Relaxed structures from a DFT study of these cases:
- a full inhibitor layer of (diethylamino)trimethylsilane (bound by SiMe3(NEt2) + H* → SiC3H9* + C4H11N) on methylated amorphous SiO2 (a model of SiOCH), with 2.8 Si-CH3 and 1.4 OH per nm²
- an inhibitor layer of (diethylamino)trimethylsilane (bound by SiMe3(NEt2) + H* → SiC3H9* + C4H11N) on methylated amorphous SiO2 (a model of SiOCH), with 2.8 Si-CH3 and 1.4 OH per nm²

They can include metastable forms and reference structures, such as a clean host or a free molecule. Learned potentials proposed many of the starting structures, and made any amorphous part.

A slab (C4H20O56Si29), relaxed in r2SCAN+rVV10 with the first 34 atoms held:
109
Lattice="12.0481 0 0 -0.1842 12.0409 0 0 0 27.5" pbc="T T F"
H 6.495 8.504 6
H 1.397 2.37 6.221
H 5.891 4.253 6.189
H 11.44 11.547 6.235
O 0.269 11.591 6.618
O 0.771 2.226 6.933
O 8.161 3.645 7.092
H 10.633 4.226 7.212
Si 6.606 3.958 7.436
Si 6.571 8.685 7.449
Si 0.771 0.764 7.654
O 7.192 10.182 7.743
H 2.94 4.14 7.884
Si 9.444 3.98 8.027
O 5.941 2.668 8.148
O 7.549 7.546 8.092
O 5.076 8.57 8.086
O 2.237 0.405 8.21
O 6.488 5.182 8.481
O 9.145 0.083 8.704
O 11.695 0.874 8.784
O 9.067 5.368 8.81
O 3.884 10.753 8.875
O 9.703 2.679 8.951
Si 7.654 6.183 8.968
Si 7.948 10.878 9
Si 3.326 0.06 9.347
Si 10.2 1.178 9.301
Si 4.285 9.267 9.312
O 8.806 9.659 9.647
O 2.968 8.441 9.835
O 6.863 11.426 10.101
O 5.329 9.28 10.562
O 2.308 11.819 10.685
Si 3.013 4.297 9.331
O 3.008 5.892 9.469
O 4.473 1.164 9.663
Si 5.366 2.515 9.669
O 4.382 3.745 9.99
O 1.801 3.596 10.151
O 7.307 6.465 10.516
Si 2.849 7.023 10.58
O 6.539 2.631 10.804
O 10.324 1.085 10.904
Si 9.202 9.484 11.213
O 1.408 6.792 11.291
O 10.679 10.036 11.481
O 11.729 3.253 11.55
O 4.137 7.031 11.58
Si 1.301 3.313 11.668
O 9.021 7.971 11.719
Si 7.091 11.468 11.715
Si 10.468 2.327 11.934
O 9.042 3.152 11.878
Si 4.97 8.4 11.917
Si 7.575 2.415 12.036
Si 7.677 7.093 11.952
Si 2.011 0.293 12.133
O 7.927 0.849 12.062
O 8.179 10.356 12.098
O 1.973 1.928 12.216
O 0.321 11.832 12.343
O 6.41 7.966 12.517
O 1.689 4.574 12.643
O 5.862 11.263 12.744
Si 1.158 6.12 12.754
Si 11.435 10.605 12.788
O 3.974 9.244 12.866
O 8.007 5.964 13.032
O 0.271 9.351 13.289
O 2.742 11.616 13.261
O 10.762 1.804 13.422
O 11.699 6.123 13.359
O 7.059 2.766 13.532
H 9.207 3.888 13.741
O 1.932 7.17 13.742
O 10.417 11.24 13.899
Si 3.356 10.275 13.956
Si 1.133 8.474 14.348
Si 5.962 11.25 14.41
Si 10.295 0.697 14.507
O 9.164 4.276 14.625
Si 8.5 5.771 14.575
H 7.074 9.127 14.704
H 8.28 10.405 14.741
O 8.752 1.017 14.821
O 6.205 0.735 14.92
Si 7.357 1.873 14.904
Si 11.301 6.474 14.94
O 2.26 9.501 14.88
O 4.532 10.705 14.95
O 9.711 6.803 14.959
C 7.274 10.141 15.055
H 6.232 5.452 15.434
O 0.061 7.849 15.384
C 7.093 6.056 15.72
H 6.797 7.106 15.668
H 11.429 4.158 15.762
O 11.084 0.886 15.907
H 11.974 0.541 15.987
H 0.882 5.059 16.064
C 11.839 5.121 16.063
H 7.234 10.141 16.147
C 7.218 2.777 16.492
H 6.296 3.356 16.543
H 8.064 3.428 16.687
H 7.349 5.836 16.756
H 11.524 5.326 17.088
H 7.173 2.018 17.277
